Relaxed structures: I-42d AgGaS2(101) on Ia-3d Y3Al5O12(110)

3 cells of AgGaS2(101) on 1 of Y3Al5O12(110), with [13-1] along [1-1-1]; the film is strained by +1.5% and −1.5% in the plane and +0.2% along its normal. The learned potential PET-MAD placed the film on the substrate, for up to three pairs of terminations. DFT then relaxed up to 6 Å on each side of the interface, with the rest of the substrate held and the rest of the film rigid, and the same atoms of each slab alone.

The interface (30 Ag, 50 Al, 30 Ga, 120 O, 60 S and 30 Y atoms), relaxed in r2SCAN+rVV10:
320
Lattice="10.3752 0 0 -3.4584 9.7819 0 0 0 60.48" pbc="T T F"
O 2.892 2.296 7.056
O 6.025 1.923 7.155
Y 6.268 4.743 7.41
Al 4.393 2.214 7.822
O -0.396 4.885 7.765
O 2.365 5.058 7.833
Y 1.126 3.179 7.924
O 9.148 1.067 8.051
Al 7.525 1.707 8.144
Y 0.945 6.583 8.249
O 2.607 8.514 8.163
O 4.731 6.338 8.392
O 7.456 6.003 8.503
Al 4.174 7.964 8.458
O 7.617 3.453 8.593
O 4.798 3.785 8.584
O 1.243 1.221 9.137
O 0.262 8.615 9.128
Al -1.569 4.86 9.188
Al 10.16 0.236 9.342
Al 3.474 4.933 9.263
Al 1.756 9.605 9.382
O 5.304 8.722 9.513
O 6.725 1.007 9.605
O 4.188 1.4 9.612
O 2.338 3.563 9.95
O -0.522 6.25 10.013
O -0.543 3.616 10.142
O 2.372 6.262 10.118
Al 2.487 1.818 10.174
Y 6.206 6.728 10.248
O -2.572 8.49 10.206
Al -0.863 7.964 10.278
Y 6.189 3.144 10.409
O 4.669 4.9 10.822
O 7.504 4.935 10.85
O 9.819 0.797 11.057
O 2.14 9.021 11.072
Al 9.49 2.49 11.417
Y 0.882 4.869 11.36
Y 7.756 0.021 11.492
Al 2.604 7.348 11.467
O 2.281 1.379 11.9
O 7.802 2.295 11.889
O 4.287 7.559 11.872
O -0.493 8.421 11.991
Al 4.314 4.298 12.436
Y -2.606 9.163 12.421
Y 4.281 0.581 12.5
O 5.27 2.787 12.469
Al 7.79 5.514 12.472
O 6.797 6.979 12.499
O 0.138 3.12 12.698
O 1.591 6.662 12.698
O 2.621 3.998 12.841
O -0.892 5.784 12.841
O 6.45 0.593 13.361
O 5.654 9.189 13.361
Al 1.729 2.446 13.529
Al 6.917 2.446 13.529
Al 0 7.336 13.529
Al 5.188 7.336 13.529
O 7.383 4.298 13.697
O 4.721 5.483 13.697
O 0.837 0.893 14.218
O 0.892 8.889 14.218
O 3.321 1.771 14.361
O -1.592 8.011 14.361
O 8.508 2.062 14.529
O 3.596 7.72 14.529
Al 9.511 0.611 14.588
Y -0.865 4.28 14.588
Y 2.594 5.502 14.588
Al 2.594 9.171 14.588
O 1.263 3.517 15.05
O 0.467 6.264 15.05
O 6.025 2.625 15.218
O 6.08 7.157 15.218
Y 2.594 0 15.647
Al 4.323 2.446 15.647
Y 6.052 4.891 15.647
Al -2.594 7.336 15.647
O 3.925 4.11 16.076
O 8.18 5.672 16.076
O 9.209 0.083 16.244
O 2.895 9.699 16.244
Y 7.781 1.834 16.706
Al 0.865 3.057 16.706
Al 0.865 6.725 16.706
Y 4.323 7.948 16.706
O -0.837 3.518 16.765
O 2.567 6.264 16.765
O 4.021 1.276 16.933
O -2.292 8.506 16.933
O 1.166 1.358 17.076
O 0.563 8.424 17.076
O 7.054 3.833 17.597
O 5.05 5.949 17.597
Al 0 0 17.765
Al 5.188 0 17.765
Al -1.729 4.891 17.765
Al 3.458 4.891 17.765
O 1.867 3.833 17.933
O -0.138 5.949 17.933
O 6.354 1.358 18.454
O 5.751 8.424 18.454
O 9.209 1.276 18.597
O 2.895 8.506 18.597
Y 2.594 1.834 18.824
Al 6.052 3.057 18.824
O 4.35 3.518 18.765
O 7.754 6.264 18.765
Al 6.052 6.725 18.824
Y -0.865 7.948 18.824
O 4.021 0.083 19.286
O -2.292 9.699 19.286
O -1.263 4.11 19.454
O 2.992 5.672 19.454
Y 7.781 0 19.883
Al -0.865 2.446 19.883
Y 0.865 4.891 19.883
Al 2.594 7.336 19.883
O 0.837 2.625 20.312
O 0.892 7.157 20.312
O 6.45 3.517 20.48
O 5.654 6.264 20.48
Al 4.323 0.611 20.942
Y 4.323 4.28 20.942
Y 7.781 5.502 20.942
Al -2.594 9.171 20.942
O 3.321 2.062 21.001
O -1.592 7.72 21.001
O 8.508 1.771 21.169
O 3.596 8.011 21.169
O 6.025 0.893 21.312
O 6.08 8.889 21.312
O 2.196 4.298 21.833
O -0.467 5.483 21.833
Al 1.729 2.446 22.001
Al 6.917 2.446 22.001
Al 0 7.336 22.001
Al 5.188 7.336 22.001
O 1.263 0.593 22.169
O 0.467 9.189 22.169
O 7.827 3.999 22.686
O 4.277 5.791 22.693
O 5.329 3.14 22.781
O 6.785 6.657 22.789
Y 9.505 0.636 23.041
Y 2.604 9.114 23.034
O 0.128 2.819 23.051
Al -0.847 4.298 23.099
Al 2.565 5.513 23.076
O 1.59 6.977 23.052
O 7.393 1.352 23.509
O 4.712 8.389 23.567
O 2.61 2.254 23.672
O -0.887 7.54 23.679
Al 4.3 2.486 24.034
Y -0.875 9.774 24.036
Y 6.07 4.905 24.097
Al -2.572 7.307 24.068
O 4.735 0.81 24.396
O -3.014 8.972 24.454
O -0.553 4.87 24.745
O 2.281 4.952 24.722
Al 7.786 1.824 25.157
Al 4.323 7.926 25.239
O 9.467 1.293 25.301
Y 0.864 3.078 25.315
O 4.633 3.641 25.312
O 2.62 8.431 25.338
O 7.461 6.18 25.356
Y 0.877 6.674 25.427
O 7.411 3.493 25.463
O 4.674 6.248 25.603
Al 5.152 0.128 25.994
O 1.572 0.96 26.086
O 0.18 8.818 26.118
Al 6.948 9.668 26.081
Al 3.434 4.816 26.191
Al -1.728 4.965 26.293
O 6.813 0.964 26.376
O 5.285 8.76 26.498
O 2.476 3.296 26.841
O -0.619 3.583 26.943
O -0.751 6.476 26.941
O 4.508 1.364 27.131
O 2.288 5.999 27.131
Al 2.787 1.633 27.226
Y 5.941 3.185 27.175
O -2.719 8.452 27.212
Y 6.214 6.636 27.35
Al -1.006 8.166 27.294
O 7.345 4.904 27.618
O 4.537 4.788 27.797
Y 7.766 0.103 28.181
Al 9.28 2.762 28.34
O 9.792 1.011 28.533
O 7.525 2.341 28.587
Ga 3.045 5.504 28.717
S 2.776 0.126 29.016
S 4.224 7.358 29.519
Ga 0.655 0.127 29.714
S -1.174 4.26 30.011
S 2.419 3.849 30.188
S 7.603 7.641 30.25
Ga 7.281 3.07 30.382
S 6.893 0.828 30.854
Ga 5.758 6.786 31.163
Ga 0.491 3.554 31.354
S 1.268 7.595 31.351
S 5.946 4.487 31.538
S 0.394 1.286 31.68
Ga 1.544 9.694 31.676
Ag -1.085 7.33 32.119
Ag 3.618 3.838 32.391
Ag 8.687 0.387 32.719
S 4.051 1.324 33.114
S -0.41 4.683 33.115
S 5.095 7.695 33.147
Ag 2.527 7.23 33.479
Ag 7.51 4.087 33.581
Ag 1.689 0.581 33.758
S 2.868 4.846 34.536
S -1.742 7.976 34.487
S 7.475 1.643 34.552
Ga 5.33 0.943 34.973
Ga 0.719 4.204 34.973
Ga 6.483 7.464 34.973
S 0.632 2.007 35.596
S 6.396 5.268 35.596
S 1.785 8.528 35.596
Ga 8.969 1.192 36.228
Ga 4.358 4.453 36.228
Ga -0.253 7.714 36.228
S 4.497 2.219 36.666
S -0.115 5.48 36.666
S 5.649 8.74 36.666
Ag 2.232 1.429 37.48
Ag 7.996 4.69 37.48
Ag 3.385 7.95 37.48
S 8.223 2.244 38.109
S 3.612 5.505 38.109
S -1 8.765 38.109
Ag 5.845 1.635 38.735
Ag 1.234 4.896 38.735
Ag 6.998 8.157 38.735
S 1.241 2.501 39.555
S 7.005 5.761 39.555
S 2.394 9.022 39.555
Ga 9.46 1.894 39.993
Ga 4.849 5.154 39.993
Ga 0.238 8.415 39.993
S 4.763 2.958 40.616
S 0.151 6.218 40.616
S 5.915 9.479 40.616
Ga 2.724 2.143 41.248
Ga -1.887 5.404 41.248
Ga 3.877 8.664 41.248
S 8.627 3.169 41.686
S 4.016 6.43 41.686
S -0.595 9.691 41.686
Ag 6.362 2.379 42.5
Ag 1.751 5.64 42.5
Ag -2.86 8.901 42.5
S 1.978 3.195 43.129
S 7.742 6.455 43.129
S 3.131 9.716 43.129
Ag -0.4 2.586 43.755
Ag 5.364 5.846 43.755
Ag 0.753 9.107 43.755
S 9.983 0.191 44.575
S 5.371 3.451 44.575
S 0.76 6.712 44.575
Ga 3.215 2.844 45.012
Ga -1.396 6.105 45.012
Ga 4.368 9.365 45.012
S 3.129 0.647 45.636
S 8.893 3.908 45.636
S 4.282 7.169 45.636
Ga 6.855 3.093 46.268
Ga 2.244 6.354 46.268
Ga -2.368 9.615 46.268
S 6.994 0.859 46.706
S 2.382 4.12 46.706
S -2.229 7.38 46.706
Ag 4.729 0.069 47.52
Ag 0.117 3.33 47.52
Ag 5.881 6.591 47.52
S 0.344 0.884 48.148
S 6.109 4.145 48.148
S 1.497 7.406 48.148
Ag 8.334 0.288 48.785
Ag 3.723 3.549 48.785
Ag -0.889 6.809 48.785
S 3.759 1.158 49.599
S -0.853 4.418 49.599
S 4.911 7.679 49.599
Ga 1.602 0.56 50.019
Ga 7.366 3.82 50.019
Ga 2.754 7.081 50.019
S 7.248 1.622 50.653
S 2.637 4.883 50.653
S -1.974 8.143 50.653
Ga 5.193 0.873 51.393
Ga 0.582 4.133 51.393
Ga 6.346 7.394 51.393
S 0.613 1.822 51.672
S 6.377 5.082 51.672
S 1.766 8.343 51.672
Ag 8.852 0.526 52.199
Ag 4.24 3.786 52.199
Ag -0.371 7.047 52.199
Ag 2.565 1.612 52.974
Ag 8.329 4.872 52.974
Ag 3.718 8.133 52.974
S 4.861 1.721 53.438
S 0.25 4.981 53.438
S 6.014 8.242 53.438

The strained slab of I-42d AgGaS2(101) alone (30 Ag, 30 Ga and 60 S atoms), relaxed in r2SCAN+rVV10:
120
Lattice="10.3752 0 0 -3.4584 9.7819 0 0 0 38.4" pbc="T T F"
S 3.279 0.599 7.265
S -1.332 3.861 7.263
S 4.432 7.123 7.266
S 6.857 0.919 8.056
S 2.244 4.178 8.055
S -2.365 7.441 8.057
Ga 7.276 3.09 8.284
Ga 2.664 6.35 8.285
Ga -1.946 9.611 8.284
Ga 4.835 0.238 8.841
Ga 0.222 3.498 8.84
Ga 5.989 6.76 8.841
S 0.215 1.233 9.422
S 5.98 4.495 9.421
S 1.369 7.755 9.421
Ag 8.259 0.417 10.101
Ag 3.648 3.678 10.1
Ag -0.962 6.938 10.102
S 4.12 1.27 10.78
S -0.491 4.529 10.78
S 5.273 7.791 10.78
Ag 1.739 0.682 11.389
Ag 7.503 3.942 11.388
Ag 2.892 7.203 11.388
S 7.488 1.546 12.233
S 2.877 4.806 12.233
S -1.734 8.067 12.233
Ga 5.337 0.935 12.671
Ga 0.726 4.195 12.671
Ga 6.49 7.456 12.671
S 0.64 1.999 13.295
S 6.404 5.259 13.295
S 1.792 8.52 13.295
Ga 8.977 1.184 13.926
Ga 4.365 4.445 13.926
Ga -0.246 7.705 13.926
S 4.504 2.211 14.365
S -0.107 5.471 14.365
S 5.657 8.732 14.365
Ag 2.239 1.421 15.178
Ag 8.003 4.681 15.178
Ag 3.392 7.942 15.178
S 8.23 2.236 15.807
S 3.619 5.496 15.807
S -0.992 8.757 15.807
Ag 5.852 1.627 16.434
Ag 1.241 4.888 16.434
Ag 7.005 8.148 16.434
S 1.248 2.492 17.253
S 7.012 5.753 17.253
S 2.401 9.014 17.253
Ga 9.468 1.885 17.691
Ga 4.856 5.146 17.691
Ga 0.245 8.406 17.691
S 4.77 2.949 18.315
S 0.159 6.21 18.315
S 5.923 9.47 18.315
Ga 2.732 2.135 18.946
Ga -1.879 5.395 18.946
Ga 3.885 8.656 18.946
S 8.635 3.161 19.384
S 4.023 6.422 19.384
S -0.588 9.682 19.384
Ag 6.37 2.371 20.198
Ag 1.758 5.632 20.198
Ag -2.853 8.892 20.198
S 1.985 3.186 20.827
S 7.749 6.447 20.827
S 3.138 9.707 20.827
Ag -0.392 2.578 21.454
Ag 5.372 5.838 21.454
Ag 0.76 9.099 21.454
S 9.99 0.182 22.273
S 5.379 3.443 22.273
S 0.768 6.704 22.273
Ga 3.223 2.836 22.711
Ga -1.388 6.096 22.711
Ga 4.376 9.357 22.711
S 3.136 0.639 23.334
S 8.9 3.9 23.334
S 4.289 7.16 23.334
Ga 6.862 3.085 23.966
Ga 2.251 6.346 23.966
Ga -2.36 9.606 23.966
S 7.001 0.851 24.404
S 2.39 4.112 24.404
S -2.221 7.372 24.404
Ag 4.736 0.061 25.218
Ag 0.125 3.321 25.218
Ag 5.889 6.582 25.218
S 0.352 0.876 25.847
S 6.116 4.137 25.847
S 1.505 7.397 25.847
Ag 8.341 0.28 26.483
Ag 3.73 3.54 26.483
Ag -0.881 6.801 26.483
S 3.766 1.149 27.298
S -0.845 4.41 27.298
S 4.919 7.67 27.298
Ga 1.609 0.551 27.718
Ga 7.373 3.812 27.718
Ga 2.762 7.072 27.718
S 7.256 1.614 28.352
S 2.644 4.874 28.352
S -1.967 8.135 28.352
Ga 5.201 0.864 29.092
Ga 0.589 4.125 29.092
Ga 6.353 7.385 29.092
S 0.62 1.813 29.37
S 6.384 5.074 29.37
S 1.773 8.335 29.37
Ag 8.859 0.517 29.897
Ag 4.248 3.778 29.897
Ag -0.363 7.038 29.897
Ag 2.572 1.603 30.672
Ag 8.336 4.864 30.672
Ag 3.725 8.124 30.672
S 4.869 1.713 31.137
S 0.257 4.973 31.137
S 6.021 8.234 31.137

The interface (30 Ag, 50 Al, 30 Ga, 120 O, 60 S and 30 Y atoms), relaxed in r2SCAN+rVV10:
320
Lattice="10.3752 0 0 -3.4584 9.7819 0 0 0 60.48" pbc="T T F"
O 2.892 2.296 7.147
O 6.025 1.923 7.245
Y 6.268 4.743 7.5
Al 4.393 2.214 7.913
O -0.396 4.885 7.855
O 2.365 5.058 7.924
Y 1.126 3.179 8.015
O 9.148 1.067 8.142
Al 7.525 1.707 8.235
Y 0.945 6.583 8.34
O 2.607 8.514 8.254
O 4.731 6.338 8.483
Al 4.174 7.964 8.548
O 7.456 6.003 8.593
O 7.617 3.453 8.684
O 4.798 3.785 8.674
O 1.243 1.221 9.228
O 0.262 8.615 9.218
Al -1.569 4.86 9.278
Al 10.16 0.236 9.433
Al 3.474 4.933 9.354
Al 1.756 9.605 9.473
O 5.304 8.722 9.604
O 6.725 1.007 9.695
O 4.188 1.4 9.702
O 2.338 3.563 10.04
O -0.522 6.25 10.103
O -0.543 3.616 10.232
O 2.372 6.262 10.209
Al 2.487 1.818 10.264
Y 6.206 6.728 10.339
O -2.572 8.49 10.296
Al -0.863 7.964 10.369
Y 6.189 3.144 10.499
O 4.669 4.9 10.912
O 7.504 4.935 10.941
O 9.819 0.797 11.148
O 2.14 9.021 11.163
Al 9.49 2.49 11.508
Y 0.882 4.869 11.45
Y 7.756 0.021 11.582
Al 2.604 7.348 11.557
O 2.281 1.379 11.991
O 7.802 2.295 11.979
O 4.287 7.559 11.962
O -0.493 8.421 12.082
Al 4.314 4.298 12.527
Y -2.606 9.163 12.511
Y 4.281 0.581 12.59
O 5.27 2.787 12.559
Al 7.79 5.514 12.563
O 6.797 6.979 12.589
O 0.138 3.12 12.788
O 1.591 6.662 12.788
O 2.621 3.998 12.931
O -0.892 5.784 12.931
O 6.45 0.593 13.452
O 5.654 9.189 13.452
Al 1.729 2.446 13.62
Al 6.917 2.446 13.62
Al 0 7.336 13.62
Al 5.188 7.336 13.62
O 7.383 4.298 13.788
O 4.721 5.483 13.788
O 0.837 0.893 14.309
O 0.892 8.889 14.309
O 3.321 1.771 14.452
O -1.592 8.011 14.452
O 8.508 2.062 14.62
O 3.596 7.72 14.62
Al 9.511 0.611 14.679
Y -0.865 4.28 14.679
Y 2.594 5.502 14.679
Al 2.594 9.171 14.679
O 1.263 3.517 15.141
O 0.467 6.264 15.141
O 6.025 2.625 15.309
O 6.08 7.157 15.309
Y 2.594 0 15.738
Al 4.323 2.446 15.738
Y 6.052 4.891 15.738
Al -2.594 7.336 15.738
O 3.925 4.11 16.167
O 8.18 5.672 16.167
O 9.209 0.083 16.335
O 2.895 9.699 16.335
Y 7.781 1.834 16.797
Al 0.865 3.057 16.797
Al 0.865 6.725 16.797
Y 4.323 7.948 16.797
O -0.837 3.518 16.856
O 2.567 6.264 16.856
O 4.021 1.276 17.024
O -2.292 8.506 17.024
O 1.166 1.358 17.167
O 0.563 8.424 17.167
O 7.054 3.833 17.688
O 5.05 5.949 17.688
Al 0 0 17.855
Al 5.188 0 17.855
Al -1.729 4.891 17.855
Al 3.458 4.891 17.855
O 1.867 3.833 18.023
O -0.138 5.949 18.023
O 6.354 1.358 18.544
O 5.751 8.424 18.544
O 9.209 1.276 18.687
O 2.895 8.506 18.687
Y 2.594 1.834 18.914
Al 6.052 3.057 18.914
O 4.35 3.518 18.855
O 7.754 6.264 18.855
Al 6.052 6.725 18.914
Y -0.865 7.948 18.914
O 4.021 0.083 19.376
O -2.292 9.699 19.376
O -1.263 4.11 19.544
O 2.992 5.672 19.544
Y 7.781 0 19.973
Al -0.865 2.446 19.973
Y 0.865 4.891 19.973
Al 2.594 7.336 19.973
O 0.837 2.625 20.402
O 0.892 7.157 20.402
O 6.45 3.517 20.57
O 5.654 6.264 20.57
Al 4.323 0.611 21.032
Y 4.323 4.28 21.032
Y 7.781 5.502 21.032
Al -2.594 9.171 21.032
O 3.321 2.062 21.091
O -1.592 7.72 21.091
O 8.508 1.771 21.259
O 3.596 8.011 21.259
O 6.025 0.893 21.402
O 6.08 8.889 21.402
O 2.196 4.298 21.923
O -0.467 5.483 21.923
Al 1.729 2.446 22.091
Al 6.917 2.446 22.091
Al 0 7.336 22.091
Al 5.188 7.336 22.091
O 1.263 0.593 22.259
O 0.467 9.189 22.259
O 7.822 4 22.778
O 4.283 5.792 22.782
O 5.316 3.146 22.893
O 6.777 6.678 22.905
Y 9.515 0.637 23.147
O 0.14 2.815 23.127
O 1.601 6.96 23.142
Y 2.609 9.131 23.115
Al -0.842 4.281 23.166
Al 2.582 5.49 23.175
O 7.389 1.366 23.587
O 4.726 8.407 23.642
O 2.599 2.256 23.784
O -0.909 7.553 23.761
Y 2.578 0.008 24.125
Al 4.291 2.503 24.165
Y 6.044 4.906 24.208
Al -2.597 7.345 24.183
O 4.703 0.813 24.497
O -2.942 8.994 24.743
O -0.538 4.861 24.793
O 2.316 4.915 24.824
Al 7.802 1.875 25.217
O 9.486 1.332 25.321
Al 4.325 7.935 25.3
Y 0.898 3.097 25.417
Y 0.944 6.645 25.429
O 2.626 8.465 25.388
O 4.638 3.611 25.478
O 7.46 6.212 25.481
O 7.412 3.537 25.571
O 4.666 6.25 25.648
Al 5.148 0.128 26.074
O 0.159 8.789 26.198
O 1.646 0.982 26.35
Al -1.728 4.918 26.315
Al -0.002 0.048 26.401
O 6.789 1.003 26.385
Al 3.44 4.885 26.446
O 5.312 8.707 26.563
O -0.644 3.581 26.961
O -0.702 6.357 26.974
O 2.479 3.38 27.071
O 2.289 6.164 27.093
Al -1.109 7.987 27.06
O 4.513 1.255 27.319
Al 2.845 1.729 27.439
Y 5.987 3.148 27.36
Y 6.063 6.573 27.414
O -2.681 8.429 27.548
O 7.401 4.939 27.721
O 4.651 4.834 27.886
O 9.787 0.957 28.006
Y 7.789 0.145 28.146
Al 9.295 2.651 28.316
O 7.618 2.235 28.728
Ag 1.837 6.864 28.975
Ag -2.374 9.543 29.519
Ag 3.114 4.301 29.573
S -0.351 4.327 29.769
S 4.697 7.703 29.765
S 2.856 1.518 29.858
Ag 7.517 4.576 29.941
Ag -1.122 6.731 30.458
S 1.066 7.844 31.065
S 5.481 4.508 31.229
Ag 4.533 9.719 31.248
Ga 4.036 0.356 31.39
S -0.241 1.173 31.376
Ga 5.404 6.729 31.673
Ga -0.133 3.433 31.787
S 6.092 1.125 32.142
S 7.531 7.521 32.132
S 1.972 4.333 32.172
Ga 6.436 3.27 32.871
Ga 1.852 6.495 32.867
Ga -2.741 9.679 32.95
S 2.845 0.498 33.348
S 8.615 3.812 33.369
S 3.98 7.169 33.401
Ag 2.772 2.937 34.1
Ag -1.847 6.245 34.086
Ag 3.857 9.636 34.059
S 9.79 0.225 34.768
S 5.179 3.485 34.768
S 0.568 6.746 34.768
Ag -0.803 2.669 35.395
Ag 4.961 5.93 35.395
Ag 0.349 9.191 35.395
S 6.069 0.2 36.214
S 1.457 3.461 36.214
S 7.221 6.722 36.214
Ga 5.922 2.436 36.652
Ga 1.311 5.696 36.652
Ga 7.075 8.957 36.652
S 7.965 3.249 37.275
S 3.353 6.51 37.275
S -1.258 9.77 37.275
Ga 2.289 2.182 37.907
Ga 8.053 5.442 37.907
Ga 3.442 8.703 37.907
S 4.442 2.796 38.345
S -0.169 6.056 38.345
S 5.595 9.317 38.345
Ag 9.043 1.934 39.159
Ag 4.432 5.194 39.159
Ag -0.18 8.455 39.159
S 1.049 2.535 39.788
S 6.813 5.795 39.788
S 2.202 9.056 39.788
Ag 5.441 1.719 40.415
Ag 0.83 4.979 40.415
Ag 6.594 8.24 40.415
S 7.702 2.51 41.234
S 3.091 5.771 41.234
S -1.52 9.032 41.234
Ga 1.792 1.485 41.672
Ga 7.556 4.746 41.672
Ga 2.945 8.006 41.672
S 3.834 2.299 42.295
S -0.777 5.559 42.295
S 4.987 8.82 42.295
Ga 8.534 1.231 42.927
Ga 3.923 4.492 42.927
Ga -0.688 7.752 42.927
S 0.311 1.845 43.365
S 6.075 5.106 43.365
S 1.464 8.366 43.365
Ag 4.912 0.983 44.179
Ag 0.301 4.244 44.179
Ag 6.065 7.505 44.179
S 7.294 1.584 44.808
S 2.682 4.845 44.808
S -1.929 8.106 44.808
Ag 1.311 0.768 45.434
Ag 7.075 4.029 45.434
Ag 2.464 7.29 45.434
S 3.571 1.56 46.254
S -1.04 4.821 46.254
S 4.724 8.081 46.254
Ga 8.037 0.535 46.691
Ga 3.425 3.795 46.691
Ga -1.186 7.056 46.691
S -0.296 1.348 47.315
S 5.468 4.609 47.315
S 0.856 7.869 47.315
Ga 4.404 0.281 47.947
Ga -0.208 3.541 47.947
Ga 5.556 6.802 47.947
S 6.556 0.895 48.385
S 1.945 4.155 48.385
S 7.709 7.416 48.385
Ag 0.808 0.035 49.219
Ag 6.572 3.296 49.219
Ag 1.961 6.556 49.219
S 3.188 0.616 49.837
S 8.952 3.876 49.837
S 4.34 7.137 49.837
Ag 2.721 3.025 50.516
Ag -1.891 6.286 50.516
Ag 3.873 9.547 50.516
S 9.661 0.584 51.189
S 5.05 3.845 51.189
S 0.439 7.105 51.189
Ga -0.707 2.847 51.777
Ga 5.058 6.108 51.777
Ga 0.446 9.368 51.777
Ga 6.347 2.439 52.326
Ga 1.735 5.7 52.326
Ga -2.876 8.961 52.326
S 5.926 0.269 52.56
S 1.315 3.529 52.56
S 7.079 6.79 52.56
S 8.111 3.212 53.35
S 3.5 6.473 53.35
S -1.112 9.734 53.35

The strained slab of I-42d AgGaS2(101) alone (30 Ag, 30 Ga and 60 S atoms), relaxed in r2SCAN+rVV10:
120
Lattice="10.3752 0 0 -3.4584 9.7819 0 0 0 38.4" pbc="T T F"
S 3.939 1.102 7.276
S -0.672 4.363 7.276
S 5.092 7.623 7.276
Ag 1.629 1.02 7.685
Ag 7.393 4.28 7.686
Ag 2.782 7.541 7.685
Ag 3.308 3.191 8.482
Ag -1.303 6.451 8.482
Ag 4.461 9.712 8.482
S -0.299 1.186 9.028
S 5.465 4.446 9.028
S 0.853 7.707 9.028
Ga 4.261 0.237 9.311
Ga -0.351 3.497 9.311
Ga 5.413 6.758 9.311
S 6.321 0.984 10.045
S 1.71 4.244 10.045
S 7.474 7.505 10.045
Ga 6.438 3.181 10.682
Ga 1.827 6.441 10.682
Ga -2.784 9.702 10.682
S 2.829 0.514 11.098
S 8.593 3.774 11.098
S 3.982 7.035 11.098
Ag 2.792 2.91 11.914
Ag -1.819 6.171 11.914
Ag 3.945 9.431 11.914
S 9.792 0.247 12.553
S 5.181 3.508 12.553
S 0.57 6.768 12.553
Ag -0.802 2.692 13.18
Ag 4.962 5.952 13.18
Ag 0.351 9.213 13.18
S 6.07 0.223 13.999
S 1.459 3.483 13.999
S 7.223 6.744 13.999
Ga 5.924 2.458 14.437
Ga 1.313 5.718 14.437
Ga 7.077 8.979 14.437
S 2.202 0.011 15.06
S 7.966 3.271 15.06
S 3.355 6.532 15.06
Ga 2.291 2.204 15.692
Ga 8.055 5.465 15.692
Ga 3.443 8.725 15.692
S 4.443 2.818 16.13
S -0.168 6.079 16.13
S 5.596 9.339 16.13
Ag 9.044 1.956 16.944
Ag 4.433 5.217 16.944
Ag -0.178 8.477 16.944
S 1.05 2.557 17.573
S 6.814 5.818 17.573
S 2.203 9.078 17.573
Ag 5.443 1.741 18.2
Ag 0.832 5.002 18.2
Ag 6.596 8.262 18.2
S 7.703 2.533 19.019
S 3.092 5.793 19.019
S -1.519 9.054 19.019
Ga 1.793 1.507 19.457
Ga 7.557 4.768 19.457
Ga 2.946 8.029 19.457
S 3.836 2.321 20.08
S -0.776 5.582 20.08
S 4.988 8.842 20.08
Ga 8.536 1.254 20.712
Ga 3.924 4.514 20.712
Ga -0.687 7.775 20.712
S 0.313 1.867 21.15
S 6.077 5.128 21.15
S 1.466 8.389 21.15
Ag 4.914 1.006 21.964
Ag 0.303 4.266 21.964
Ag 6.067 7.527 21.964
S 7.295 1.607 22.593
S 2.684 4.867 22.593
S -1.927 8.128 22.593
Ag 1.312 0.791 23.219
Ag 7.076 4.051 23.219
Ag 2.465 7.312 23.219
S 3.573 1.582 24.039
S -1.038 4.843 24.039
S 4.726 8.104 24.039
Ga 8.038 0.557 24.477
Ga 3.427 3.817 24.477
Ga -1.184 7.078 24.477
S -0.295 1.371 25.1
S 5.469 4.631 25.1
S 0.858 7.892 25.1
Ga 4.405 0.303 25.732
Ga -0.206 3.564 25.732
Ga 5.558 6.824 25.732
S 6.558 0.917 26.17
S 1.946 4.178 26.17
S 7.71 7.438 26.17
Ag 0.81 0.058 27.004
Ag 6.574 3.318 27.004
Ag 1.962 6.579 27.004
S 3.189 0.638 27.622
S 8.953 3.899 27.622
S 4.342 7.159 27.622
Ag 2.722 3.048 28.301
Ag -1.889 6.308 28.301
Ag 3.875 9.569 28.301
S 9.663 0.606 28.974
S 5.051 3.867 28.974
S 0.44 7.127 28.974
Ga -0.705 2.869 29.562
Ga 5.059 6.13 29.562
Ga 0.448 9.39 29.562
Ga 6.348 2.462 30.111
Ga 1.737 5.722 30.111
Ga -2.874 8.983 30.111
S 5.928 0.291 30.345
S 1.317 3.552 30.345
S 7.081 6.812 30.345
S 8.112 3.235 31.135
S 3.501 6.495 31.135
S -1.11 9.756 31.135
